Relaxed structures from a DFT study of interstitial C in Si3N4 (P63/m)

They can include metastable forms and reference structures, such as a clean host or a free molecule. Learned potentials proposed many of the starting structures, and made any amorphous part.

A periodic cell (CN96Si72, net moment 2 μB), relaxed in HSE06:
169
Lattice="0 -13.173 0 11.4082 -6.5865 0 -3.8027 6.5865 11.6245" pbc="T T T"
N 8.616 -15.341 0.726
Si 5.387 -14.693 0.725
Si 10.025 -14.326 0.726
N 5.203 -12.97 0.723
N 8.978 -11.207 0.726
N 1.391 -11.146 0.727
Si -0.218 -10.487 0.727
Si 7.376 -10.539 0.724
N -0.002 -8.771 0.727
N 4.807 -8.761 0.727
N 7.567 -8.822 0.725
Si 9.181 -8.264 0.726
Si 1.593 -8.115 0.729
Si 6.21 -7.754 0.726
N 10.71 -6.48 0.726
N 1.427 -6.391 0.73
C 9.318 -6.404 0.727
N 5.174 -4.619 0.727
Si 3.587 -3.907 0.729
N 1.034 -2.226 0.727
N 3.796 -2.192 0.728
Si 2.404 -1.157 0.727
N 10.369 -17.499 2.211
Si 7.814 -15.837 2.18
N 6.225 -15.143 2.177
N 2.381 -13.374 2.177
N 9.993 -13.38 2.18
Si 5.171 -12.026 2.178
Si 9.818 -11.656 2.182
Si 2.201 -11.645 2.177
N 3.799 -10.979 2.182
N 6.581 -11.017 2.182
Si 4.008 -9.265 2.183
N 10.01 -8.667 2.201
N 2.428 -8.557 2.186
N 6.221 -6.794 2.172
Si 1.392 -5.444 2.181
Si 6.008 -5.068 2.18
N 0.009 -4.417 2.181
N 2.788 -4.415 2.182
N 7.595 -4.386 2.187
Si 0.22 -2.706 2.183
Si 8.995 -5.383 2.253
N 8.62 -15.341 3.635
Si 5.39 -14.697 3.631
Si 10.026 -14.322 3.637
N 5.204 -12.973 3.629
N 1.371 -11.196 3.636
N 8.976 -11.214 3.634
Si 7.395 -10.504 3.628
N 4.823 -8.759 3.63
N 7.605 -8.786 3.629
Si 1.599 -8.1 3.64
Si 9.201 -8.119 3.635
Si 6.23 -7.743 3.632
N 1.423 -6.38 3.638
N 5.175 -4.622 3.633
Si 3.59 -3.912 3.634
N 1.017 -2.179 3.632
N 3.798 -2.196 3.631
Si 2.417 -1.152 3.629
Si -0.205 -10.47 3.652
N 0.007 -8.761 3.654
N 9.037 -6.383 3.665
Si 5.183 -12.018 5.075
Si 2.21 -11.651 5.086
N 3.804 -10.976 5.084
N 6.585 -10.997 5.079
Si 4.018 -9.26 5.086
N 2.434 -8.556 5.09
N -1.41 -6.789 5.091
N 6.2 -6.791 5.082
Si 1.382 -5.43 5.087
Si 8.997 -5.43 5.112
Si -1.592 -5.066 5.087
Si 6.017 -5.066 5.086
N 0.001 -4.391 5.086
N 2.784 -4.409 5.088
N 7.611 -4.393 5.089
Si 0.212 -2.676 5.087
Si 7.818 -2.674 5.087
N -1.373 -1.973 5.092
N 6.229 -1.977 5.081
N 2.39 -0.204 5.084
N -1.016 2.188 5.099
N 8.625 -15.347 6.54
N 5.217 -12.97 6.523
N 1.378 -11.201 6.542
N 8.981 -11.2 6.538
Si -0.207 -10.493 6.549
Si 7.397 -10.494 6.528
N 0.003 -8.778 6.548
N 4.825 -8.76 6.538
N 7.609 -8.779 6.53
Si 1.594 -8.106 6.54
Si 9.202 -8.107 6.543
Si -1.38 -7.739 6.543
Si 6.228 -7.74 6.536
N 1.411 -6.381 6.538
N 5.178 -4.615 6.536
Si 3.592 -3.911 6.539
N 1.022 -2.176 6.539
N 3.803 -2.194 6.538
Si 5.396 -1.523 6.533
Si 2.423 -1.154 6.537
N 9.021 -6.381 6.556
Si 5.194 -12.018 7.966
N 3.809 -10.979 7.99
N 6.588 -10.985 7.979
Si 4.016 -9.26 7.99
N 2.429 -8.56 7.993
N -1.413 -6.79 7.996
N 6.197 -6.789 7.987
Si 1.379 -5.433 7.989
Si -1.594 -5.064 7.993
Si 6.014 -5.066 7.989
N 0 -4.391 7.991
N 2.783 -4.412 7.99
N 7.606 -4.391 7.995
Si 0.215 -2.675 7.992
Si 7.817 -2.675 7.992
N -1.368 -1.971 7.992
N 6.23 -1.975 7.984
N 2.397 -0.205 7.993
Si -2.419 1.158 8.003
Si 2.215 1.52 7.993
N -1.018 2.18 7.998
Si 7.401 -10.47 9.426
N -0.004 -8.781 9.45
N 4.818 -8.754 9.442
N 7.613 -8.761 9.424
Si 1.588 -8.109 9.443
Si 6.224 -7.735 9.441
N 1.401 -6.386 9.439
N -2.432 -4.609 9.443
N 5.173 -4.628 9.441
Si 3.591 -3.919 9.443
N 1.021 -2.173 9.448
N 3.802 -2.2 9.444
Si -2.203 -1.514 9.442
Si 5.397 -1.534 9.441
Si 2.427 -1.157 9.444
N -2.379 0.207 9.449
N 5.234 0.202 9.413
N 1.373 1.965 9.445
Si -0.211 2.676 9.45
N -2.786 4.409 9.447
Si -1.386 -7.738 9.45
Si 5.192 -11.97 10.825
N 3.792 -10.973 10.891
N 6.566 -10.912 10.867
Si 4.011 -9.251 10.896
N 2.423 -8.556 10.897
N -1.421 -6.787 10.903
N 6.191 -6.794 10.897
Si 1.368 -5.44 10.891
Si -1.602 -5.059 10.902
Si 6.015 -5.069 10.894
N -0.004 -4.393 10.893
N 2.778 -4.431 10.889
N 7.614 -4.417 10.898
Si 0.205 -2.678 10.895
Si 7.825 -2.706 10.895
N 6.207 -2.08 10.875
N -1.375 -1.971 10.896
N 2.418 -0.208 10.904
Si -2.41 1.142 10.905
Si 2.205 1.518 10.899
N -1.014 2.172 10.901

A periodic cell (CN96Si72, charge +1, net moment 1 μB), relaxed in HSE06:
169
Lattice="0 -13.173 0 11.4082 -6.5865 0 -3.8027 6.5865 11.6245" pbc="T T T"
N 8.965 -11.233 0.621
N 8.627 -15.391 0.744
Si 5.431 -14.681 0.726
Si 10.014 -14.365 0.735
N 5.219 -12.963 0.721
N 1.375 -11.209 0.733
Si -0.207 -10.507 0.733
Si 7.374 -10.484 0.695
N 0.003 -8.788 0.727
N 7.613 -8.776 0.718
N 4.821 -8.747 0.73
Si 1.597 -8.127 0.738
Si 9.203 -8.11 0.74
Si 6.228 -7.736 0.729
N 1.468 -6.394 0.74
N 9.027 -6.386 0.741
N 3.842 -2.184 0.735
Si 2.488 -14.288 0.751
N 5.261 -4.588 0.759
Si 3.687 -3.899 0.76
N 1.048 -2.073 0.774
Si 9.822 -11.657 2.107
N 0.01 -4.38 2.108
N 10.4 -17.59 2.189
Si 7.822 -15.863 2.2
N 6.251 -15.136 2.185
N 2.442 -13.354 2.204
N 9.992 -13.385 2.164
Si 5.19 -12.013 2.173
Si 2.222 -11.637 2.189
N 3.814 -10.968 2.175
N 6.597 -10.996 2.158
Si 4.019 -9.256 2.18
N 2.425 -8.574 2.189
N 10.033 -8.562 2.192
N 6.209 -6.797 2.185
Si 1.398 -5.42 2.171
Si 9.005 -5.44 2.2
Si 6.05 -5.075 2.204
N 2.807 -4.402 2.169
N 7.631 -4.403 2.239
Si 0.22 -2.657 2.186
Si 5.401 -14.687 3.629
Si 10.019 -14.328 3.63
N 5.222 -12.964 3.626
N 1.373 -11.196 3.639
N 8.991 -11.206 3.581
Si -0.212 -10.496 3.642
Si 7.403 -10.505 3.612
N -0.007 -8.779 3.636
N 4.822 -8.759 3.631
N 7.607 -8.788 3.632
Si 1.586 -8.106 3.63
Si 9.193 -8.107 3.645
Si 6.228 -7.751 3.63
N 1.399 -6.377 3.616
N 5.187 -4.616 3.639
Si 3.599 -3.906 3.627
N 1.021 -2.166 3.639
N 3.811 -2.192 3.635
Si 2.432 -1.147 3.641
N 8.623 -15.363 3.658
N 9.012 -6.38 3.662
Si 5.183 -12.016 5.077
Si 2.207 -11.649 5.087
N 3.798 -10.979 5.08
N 6.589 -11 5.067
Si 4.007 -9.265 5.075
N 2.423 -8.554 5.081
N -1.431 -6.797 5.083
N 6.201 -6.8 5.085
Si 1.364 -5.429 5.066
Si 8.98 -5.429 5.114
Si -1.602 -5.067 5.055
Si 5.997 -5.082 5.09
N -0.013 -4.384 5.064
N 2.761 -4.403 5.055
Si 0.203 -2.666 5.086
Si 7.802 -2.675 5.108
N -1.381 -1.954 5.101
N 6.223 -1.973 5.092
N 2.391 -0.199 5.091
N -1.028 2.175 5.1
N 7.587 -4.394 5.203
N 5.216 -12.968 6.533
N 1.366 -11.204 6.544
N 8.966 -11.21 6.512
Si -0.216 -10.499 6.547
Si 7.388 -10.509 6.524
N -0.006 -8.787 6.543
N 4.82 -8.775 6.525
N 7.605 -8.793 6.536
Si 1.588 -8.107 6.531
Si 6.224 -7.772 6.518
Si -1.378 -7.741 6.539
N 1.386 -6.384 6.516
N 5.112 -4.642 6.517
Si 3.525 -3.886 6.51
N 1 -2.157 6.535
N 3.786 -2.186 6.528
Si 5.37 -1.515 6.53
Si 2.404 -1.145 6.538
N 8.61 -15.371 6.577
Si 9.188 -8.11 6.555
N 8.983 -6.363 6.588
N 2.62 -4.306 7.913
Si 5.19 -12.029 7.991
N 3.816 -10.989 7.971
N 6.591 -11.01 7.985
Si 4.013 -9.277 7.976
N 2.438 -8.548 7.98
N -1.373 -6.772 7.97
N 6.201 -6.838 7.98
Si 1.313 -5.43 7.959
Si 5.793 -5.179 7.976
Si -1.618 -5.058 7.973
N -0.046 -4.379 7.983
Si 0.21 -2.675 7.988
Si 7.786 -2.572 8.041
N -1.378 -1.972 7.998
N 6.186 -1.981 7.997
N 2.39 -0.203 7.992
Si 2.232 1.52 7.979
N -1.04 2.197 8.024
Si -2.383 1.118 8.058
N 7.469 -4.404 8.391
N 4.76 -4.889 9.311
Si 7.391 -10.52 9.443
N 0.023 -8.767 9.444
N 4.824 -8.807 9.43
N 7.616 -8.803 9.441
Si 1.62 -8.088 9.438
Si 6.222 -7.806 9.433
Si -1.327 -7.691 9.436
N 1.406 -6.365 9.427
N -2.442 -4.639 9.441
Si 3.398 -3.881 9.392
N 1.015 -2.171 9.445
N 3.783 -2.2 9.447
Si 2.41 -1.139 9.447
N 1.434 1.995 9.428
Si -0.137 2.691 9.449
N -2.798 4.575 9.432
Si -2.201 -1.555 9.461
Si 5.373 -1.527 9.465
N -2.327 0.182 9.492
N 5.215 0.196 9.453
C 7.154 -4.533 9.852
Si 5.701 -5.234 10.701
N -3.326 2.37 10.798
Si 5.195 -12.027 10.909
N 3.822 -10.988 10.906
N 6.594 -11.007 10.903
Si 4.026 -9.278 10.9
N 2.457 -8.538 10.891
N 6.122 -6.879 10.891
N -1.354 -6.774 10.907
Si 1.344 -5.431 10.895
Si -1.599 -5.058 10.899
N -0.019 -4.383 10.893
N 2.689 -4.348 10.901
Si 0.22 -2.677 10.904
N -1.373 -1.991 10.911
N 6.252 -1.983 10.909
N 2.388 -0.199 10.901
Si -2.162 1.119 10.938
Si 2.233 1.524 10.904
N -0.778 2.096 10.925
Si -3.5 4.081 10.931

A periodic cell (CN96Si72, charge +2), relaxed in HSE06:
169
Lattice="0 -13.173 0 11.4082 -6.5865 0 -3.8027 6.5865 11.6245" pbc="T T T"
N 8.645 -15.274 0.727
Si 5.365 -14.675 0.727
Si 10.084 -14.281 0.726
N 5.211 -12.961 0.726
N 1.386 -11.198 0.73
N 8.978 -11.205 0.722
Si -0.165 -10.467 0.729
Si 7.39 -10.521 0.723
N 0.021 -8.766 0.727
N 4.821 -8.789 0.728
N 7.611 -8.798 0.726
Si 9.202 -8.165 0.726
Si 1.62 -8.09 0.727
Si 6.221 -7.791 0.727
N 1.403 -6.372 0.726
N 9.079 -6.387 0.728
C 7.334 -4.848 0.729
N 5.026 -4.627 0.727
Si 3.477 -3.849 0.728
N 1.016 -2.171 0.725
N 3.779 -2.162 0.727
Si 2.398 -1.123 0.727
N 7.631 -4.343 1.977
Si 5.875 -5.187 2.128
N 10.424 -17.565 2.188
Si 7.837 -15.687 2.178
N 6.224 -15.135 2.175
N 2.378 -13.37 2.186
N 10.017 -13.365 2.187
Si 5.181 -12.018 2.183
Si 2.216 -11.649 2.193
Si 9.812 -11.64 2.181
N 3.802 -10.982 2.191
N 6.587 -11.006 2.179
Si 4.014 -9.272 2.187
N 10.036 -8.555 2.183
N 2.441 -8.548 2.181
N 6.174 -6.854 2.195
Si 9.16 -5.506 2.211
Si 1.358 -5.43 2.185
N -0.012 -4.384 2.175
N 2.734 -4.378 2.19
Si 0.22 -2.676 2.183
N 8.637 -15.337 3.633
Si 5.381 -14.686 3.643
Si 10.057 -14.309 3.641
N 5.209 -12.968 3.635
N 1.385 -11.198 3.649
N 8.979 -11.202 3.634
Si 7.391 -10.513 3.634
N 0.013 -8.773 3.633
N 4.817 -8.79 3.648
N 7.603 -8.794 3.634
Si 1.609 -8.098 3.636
Si 9.193 -8.141 3.642
N 1.408 -6.379 3.632
N 9.026 -6.389 3.639
N 5.168 -4.64 3.599
Si 3.576 -3.906 3.629
N 1.017 -2.171 3.633
N 3.802 -2.195 3.626
Si 2.417 -1.151 3.635
Si -0.18 -10.479 3.665
Si 6.211 -7.78 3.659
N 7.606 -4.391 4.994
Si 5.184 -12.021 5.09
Si 2.215 -11.66 5.106
N 3.802 -10.986 5.121
N 6.585 -11.003 5.086
Si 4.008 -9.273 5.1
N 2.431 -8.558 5.09
N -1.405 -6.789 5.089
N 6.196 -6.801 5.085
Si 1.381 -5.432 5.087
Si 8.993 -5.423 5.097
Si -1.589 -5.062 5.087
Si 6.01 -5.079 5.063
N 0.002 -4.39 5.081
N 2.788 -4.414 5.082
Si 0.215 -2.677 5.086
Si 7.812 -2.67 5.085
N -1.374 -1.972 5.088
N 6.23 -1.97 5.082
N 2.394 -0.208 5.089
N -1.012 2.179 5.092
N 8.626 -15.356 6.53
N 5.209 -12.968 6.546
N 8.98 -11.203 6.537
Si 7.398 -10.499 6.531
N 0.002 -8.785 6.541
N 7.605 -8.783 6.539
Si 1.592 -8.106 6.537
Si 9.196 -8.107 6.54
Si -1.378 -7.743 6.539
Si 6.223 -7.746 6.543
N 1.41 -6.384 6.536
N 9.009 -6.377 6.535
N 5.189 -4.613 6.517
Si 3.596 -3.916 6.532
N 1.021 -2.179 6.537
N 3.805 -2.199 6.536
Si 5.392 -1.522 6.539
Si 2.422 -1.161 6.535
N 1.383 -11.206 6.562
Si -0.203 -10.498 6.553
N 4.822 -8.773 6.551
Si 5.189 -12.011 7.984
N 6.587 -10.991 7.992
Si 4.007 -9.259 7.996
N 2.425 -8.562 7.997
N -1.413 -6.796 7.989
N 6.197 -6.787 7.987
Si 1.382 -5.434 7.985
Si -1.588 -5.071 7.984
Si 6.016 -5.062 7.977
N 0 -4.399 7.984
N 2.789 -4.42 7.983
N 7.608 -4.389 7.969
Si 0.207 -2.686 7.981
Si 7.821 -2.675 7.986
N -1.372 -1.966 7.988
N 6.233 -1.972 7.988
N 2.4 -0.215 7.994
Si -2.421 1.156 7.991
Si 2.207 1.505 8.017
N -1.016 2.173 7.997
N 3.802 -10.979 8.087
Si 7.423 -10.479 9.418
N 4.833 -8.751 9.447
N 7.617 -8.772 9.446
Si 1.579 -8.099 9.434
Si -1.386 -7.737 9.442
Si 6.252 -7.722 9.437
N 1.408 -6.382 9.442
N -2.421 -4.611 9.439
N 5.18 -4.613 9.432
Si 3.59 -3.927 9.436
N 1.015 -2.201 9.435
N 3.802 -2.208 9.442
Si 5.391 -1.555 9.435
Si -2.195 -1.511 9.442
Si 2.41 -1.193 9.42
N -2.398 0.209 9.443
N 5.224 0.196 9.441
N -2.785 4.413 9.439
N -0.001 -8.782 9.452
N 1.363 1.944 9.48
Si -0.227 2.681 9.452
Si 5.356 -12.093 10.87
N 6.619 -10.977 10.896
Si 4.033 -9.101 10.902
N 2.42 -8.549 10.903
N -1.425 -6.783 10.892
N 6.214 -6.777 10.889
Si 1.378 -5.431 10.892
Si -1.587 -5.062 10.892
Si 6.009 -5.053 10.888
N 0 -4.396 10.897
N 2.785 -4.42 10.892
N 7.594 -4.383 10.892
Si 0.212 -2.686 10.893
Si 7.826 -2.676 10.891
N -1.362 -1.961 10.897
N 6.234 -1.968 10.894
N 2.373 -0.267 10.885
Si -2.445 1.157 10.892
Si 2.072 1.4 10.95
N -1.069 2.208 10.889
N 3.825 -10.931 11.104

A periodic cell (CN96Si72, charge +4), relaxed in HSE06:
169
Lattice="0 -13.173 0 11.4082 -6.5865 0 -3.8027 6.5865 11.6245" pbc="T T T"
Si 5.488 -14.543 0.523
Si 11.181 -17.033 0.685
N 8.666 -15.362 0.736
Si 10.052 -14.274 0.71
N 5.233 -12.908 0.697
N 1.316 -11.221 0.743
N 8.966 -11.202 0.721
Si 7.387 -10.495 0.714
N 0.002 -8.756 0.733
N 4.817 -8.758 0.725
N 7.599 -8.788 0.717
Si 9.197 -8.161 0.718
Si 1.603 -8.103 0.72
Si 6.224 -7.753 0.716
N 1.406 -6.38 0.718
N 9.078 -6.427 0.716
N 5.2 -4.62 0.725
Si 3.579 -4.121 0.703
N 0.987 -2.193 0.73
Si 2.257 -1.086 0.728
N 3.801 -2.192 0.921
N 10.175 -17.381 2.183
Si 8.605 -16.274 2.179
N 5.658 -15.146 2.177
N 2.358 -13.359 2.181
N 10.008 -13.36 2.18
Si 5.18 -11.963 2.178
Si 2.19 -11.605 2.18
Si 9.788 -11.641 2.18
N 3.783 -10.97 2.179
N 6.583 -10.99 2.177
Si 4.013 -9.242 2.177
N 2.422 -8.561 2.175
N 10.014 -8.592 2.185
N 6.213 -6.803 2.176
Si 8.962 -5.591 2.184
Si 1.324 -5.464 2.175
Si 6.037 -5.098 2.176
N 2.78 -4.461 2.176
N 7.639 -4.475 2.18
N -0.016 -4.4 2.178
Si 0.171 -2.703 2.182
C 4.349 -2.153 2.178
N 3.802 -2.192 3.434
N 8.668 -15.362 3.623
Si 10.053 -14.273 3.65
N 1.316 -11.221 3.619
N 8.965 -11.203 3.639
Si 7.386 -10.496 3.641
N 0.002 -8.755 3.634
N 4.817 -8.758 3.628
N 7.599 -8.788 3.633
Si 1.604 -8.102 3.628
Si 6.224 -7.753 3.637
N 1.406 -6.38 3.632
N 5.201 -4.619 3.627
Si 3.58 -4.121 3.649
N 0.986 -2.193 3.633
Si 2.257 -1.087 3.633
N 5.231 -12.909 3.658
Si -0.228 -10.447 3.678
Si 9.197 -8.162 3.654
N 9.08 -6.427 3.653
Si 5.488 -14.543 3.832
Si 5.177 -11.957 5.136
Si 2.191 -11.634 5.086
N 3.778 -10.964 5.076
N 6.581 -10.977 5.099
Si 4.011 -9.244 5.084
N 2.423 -8.558 5.074
N -1.414 -6.778 5.102
N 6.204 -6.796 5.08
Si 9.006 -5.456 5.1
Si 1.346 -5.446 5.091
Si -1.61 -5.054 5.098
Si 6.039 -5.084 5.102
N -0.009 -4.396 5.083
N 2.774 -4.417 5.09
N 7.625 -4.408 5.055
Si 0.192 -2.692 5.113
Si 7.878 -2.71 5.09
N -1.382 -1.999 5.104
N 6.286 -1.967 5.145
N 2.398 -0.207 5.071
N -1.034 2.196 5.097
N 3.819 -2.189 6.438
N 8.644 -15.358 6.541
N 5.206 -12.96 6.546
N 1.363 -11.213 6.535
N 4.823 -8.762 6.532
N 7.606 -8.776 6.547
Si 1.595 -8.105 6.523
Si 6.227 -7.743 6.541
N 1.409 -6.382 6.532
N 9.033 -6.386 6.545
N 5.192 -4.606 6.528
Si 3.609 -3.912 6.54
N 1.027 -2.183 6.538
Si 2.419 -1.161 6.54
N 8.974 -11.203 6.552
Si -0.214 -10.49 6.554
Si 7.396 -10.487 6.552
N 0.006 -8.778 6.556
Si 9.197 -8.114 6.554
Si -1.373 -7.736 6.552
Si 5.404 -1.504 6.594
Si 5.185 -12.012 8.008
N 3.802 -10.979 7.996
N 6.58 -10.991 7.995
Si 4.025 -9.265 7.984
N 2.434 -8.56 7.967
N -1.398 -6.794 8.007
N 6.195 -6.788 7.986
Si 1.381 -5.419 7.973
Si -1.592 -5.064 7.998
Si 6.019 -5.067 7.992
N 0 -4.389 7.994
N 2.786 -4.398 7.974
N 7.611 -4.392 7.983
Si 0.211 -2.673 7.998
Si 7.829 -2.682 7.992
N -1.372 -1.976 7.998
N 6.243 -1.972 8.008
N 2.402 -0.209 7.981
Si -2.418 1.154 7.993
Si 2.216 1.516 7.983
N -1.018 2.189 8.004
Si 7.388 -10.489 9.435
N 4.837 -8.773 9.44
Si 1.603 -8.089 9.383
Si -1.381 -7.745 9.446
Si 6.231 -7.737 9.433
N 1.411 -6.37 9.432
N 5.175 -4.607 9.434
Si 3.597 -3.901 9.426
N 1.021 -2.174 9.446
N 3.806 -2.189 9.411
Si -2.21 -1.523 9.442
Si 2.422 -1.158 9.436
N -2.393 0.202 9.441
N 1.386 1.972 9.445
Si -0.195 2.674 9.438
N 0.018 -8.776 9.54
N 7.607 -8.779 9.454
N -2.442 -4.627 9.452
Si 5.396 -1.525 9.451
N 5.222 0.199 9.45
N -2.773 4.403 9.451
N 2.481 -8.554 10.833
Si 1.375 -5.369 10.845
Si 5.202 -12.041 10.895
N 3.82 -10.995 10.928
N 6.571 -10.98 10.895
Si 4.074 -9.296 10.891
N -1.402 -6.793 10.915
N 6.186 -6.777 10.884
Si 5.996 -5.055 10.887
Si -1.611 -5.046 10.898
N -0.024 -4.377 10.908
N 2.78 -4.387 10.878
N 7.597 -4.397 10.898
Si 0.206 -2.656 10.894
Si 7.8 -2.694 10.876
N -1.38 -1.97 10.899
N 6.226 -1.999 10.892
N 2.403 -0.211 10.894
Si -2.456 1.137 10.881
Si 2.236 1.501 10.875
N -1.029 2.17 10.887

A periodic cell (CN96Si72, charge -4), relaxed in HSE06:
169
Lattice="0 -13.173 0 11.4082 -6.5865 0 -3.8027 6.5865 11.6245" pbc="T T T"
Si 11.033 -17.332 0.727
N 8.594 -15.298 0.731
Si 5.411 -14.72 0.731
Si 10.067 -14.387 0.728
N 5.176 -12.994 0.728
N 8.974 -11.306 0.725
N 1.397 -11.139 0.727
Si 7.363 -10.647 0.722
N 7.56 -9.005 0.721
N -0.001 -8.841 0.726
N 4.879 -8.772 0.722
Si 1.558 -8.174 0.722
Si 9.078 -8.165 0.726
Si 6.532 -7.576 0.724
C 8.153 -6.64 0.728
N 1.424 -6.406 0.722
N 10.329 -5.787 0.729
N 5.2 -4.597 0.727
Si 3.62 -3.921 0.729
N 1.022 -2.194 0.725
N 3.799 -2.197 0.731
Si 2.411 -1.151 0.727
Si 9.085 -5.534 1.991
Si 4.054 -9.249 2.136
Si 7.861 -15.894 2.191
N 6.242 -15.149 2.193
N 2.38 -13.369 2.179
N 10.036 -13.399 2.188
Si 5.142 -12.053 2.193
Si 9.828 -11.686 2.175
Si 2.187 -11.622 2.166
N 6.589 -11.118 2.199
N 3.797 -10.983 2.193
N 2.447 -8.555 2.184
N 10.005 -8.623 2.171
Si 1.397 -5.445 2.162
Si 6.051 -5.074 2.186
N 0.01 -4.408 2.172
N 2.795 -4.416 2.178
N 7.624 -4.402 2.209
Si 0.185 -2.681 2.166
N 10.232 -17.277 2.338
N 5.986 -6.792 2.254
Si 5.394 -14.715 3.635
Si 10.038 -14.323 3.647
N 1.355 -11.189 3.639
N 8.98 -11.214 3.626
Si 7.386 -10.502 3.608
N 4.825 -8.825 3.65
N 7.583 -8.78 3.618
Si 1.625 -8.093 3.631
Si 9.183 -8.088 3.597
Si 6.177 -7.743 3.629
N 1.449 -6.365 3.631
N 9.087 -6.379 3.62
N 5.19 -4.574 3.646
Si 3.601 -3.914 3.63
N 1.009 -2.179 3.619
N 3.788 -2.196 3.634
Si 2.409 -1.152 3.62
N 8.597 -15.279 3.667
N 5.172 -12.994 3.657
Si -0.231 -10.422 3.658
N 0.04 -8.716 3.729
Si 9.02 -5.421 5.036
Si 5.179 -12.032 5.102
Si 2.192 -11.652 5.079
N 3.793 -10.998 5.105
N 6.586 -11.011 5.069
Si 4.018 -9.285 5.089
N 2.448 -8.55 5.096
N -1.407 -6.778 5.107
N 6.172 -6.787 5.093
Si 1.386 -5.426 5.078
Si -1.594 -5.06 5.082
Si 6.025 -5.057 5.079
N 0.002 -4.391 5.074
N 2.787 -4.407 5.089
N 7.618 -4.387 5.099
Si 0.197 -2.672 5.068
Si 7.813 -2.667 5.091
N -1.387 -1.985 5.071
N 6.216 -1.977 5.105
N 2.367 -0.209 5.079
N -1.011 2.215 5.129
N 1.381 -11.192 6.545
N 8.979 -11.193 6.532
Si 7.391 -10.486 6.513
N 4.825 -8.768 6.539
N 7.607 -8.77 6.503
Si 1.595 -8.107 6.538
Si 9.199 -8.093 6.518
Si 6.222 -7.735 6.534
N 1.414 -6.38 6.529
N 9.031 -6.367 6.523
N 5.18 -4.605 6.539
Si 3.593 -3.91 6.543
N 1.016 -2.193 6.522
N 3.792 -2.192 6.54
Si 2.407 -1.156 6.532
N 8.611 -15.332 6.554
N 5.221 -12.966 6.563
Si -0.204 -10.487 6.56
N 0 -8.768 6.573
Si -1.387 -7.735 6.55
Si 5.388 -1.516 6.559
N 6.595 -10.963 7.949
Si 5.218 -12.014 8.046
N 3.818 -10.98 7.992
Si 4.02 -9.261 7.999
N 2.425 -8.562 7.986
N -1.43 -6.79 8.002
N 6.198 -6.777 7.978
Si 1.372 -5.442 7.989
Si -1.615 -5.063 8
Si 6.014 -5.059 7.992
N -0.013 -4.409 7.966
N 2.784 -4.427 7.991
N 7.609 -4.387 7.994
Si 0.206 -2.696 7.98
Si 7.801 -2.668 8.004
N -1.358 -1.958 7.967
N 6.209 -1.993 8.005
N 2.366 -0.208 7.972
Si -2.414 1.162 7.98
Si 2.225 1.526 8
N -1.016 2.187 8.005
N 7.645 -8.717 9.348
Si 7.373 -10.421 9.419
N 4.799 -8.695 9.423
Si 6.236 -7.735 9.436
N 1.37 -6.407 9.426
N -2.448 -4.6 9.439
N 5.177 -4.628 9.448
N 1.02 -2.24 9.417
N 3.778 -2.196 9.446
Si -2.179 -1.503 9.434
Si 2.373 -1.159 9.44
N -2.356 0.224 9.434
N 1.39 2.012 9.433
N -0.013 -8.782 9.456
Si 1.593 -8.13 9.453
Si -1.392 -7.737 9.46
Si 3.584 -3.918 9.459
Si 5.379 -1.504 9.48
N 5.286 0.204 9.462
Si -0.2 2.672 9.457
N -2.796 4.413 9.455
N 6.432 -10.695 10.741
N 2.188 -0.206 10.815
N 3.824 -10.989 10.876
Si 4.06 -9.308 10.896
N 2.441 -8.562 10.894
N -1.422 -6.781 10.901
N 6.234 -6.812 10.894
Si 1.339 -5.466 10.89
Si 6.025 -5.099 10.899
Si -1.617 -5.035 10.912
N 2.786 -4.531 10.869
N -0.007 -4.396 10.882
N 7.615 -4.407 10.898
Si 0.249 -2.662 10.934
Si 7.79 -2.68 10.908
N -1.357 -1.967 10.883
N 6.201 -2.038 10.906
Si -2.406 1.141 10.905
Si 2.25 1.512 10.892
N -1.008 2.171 10.906
Si 5.284 1.051 11.09
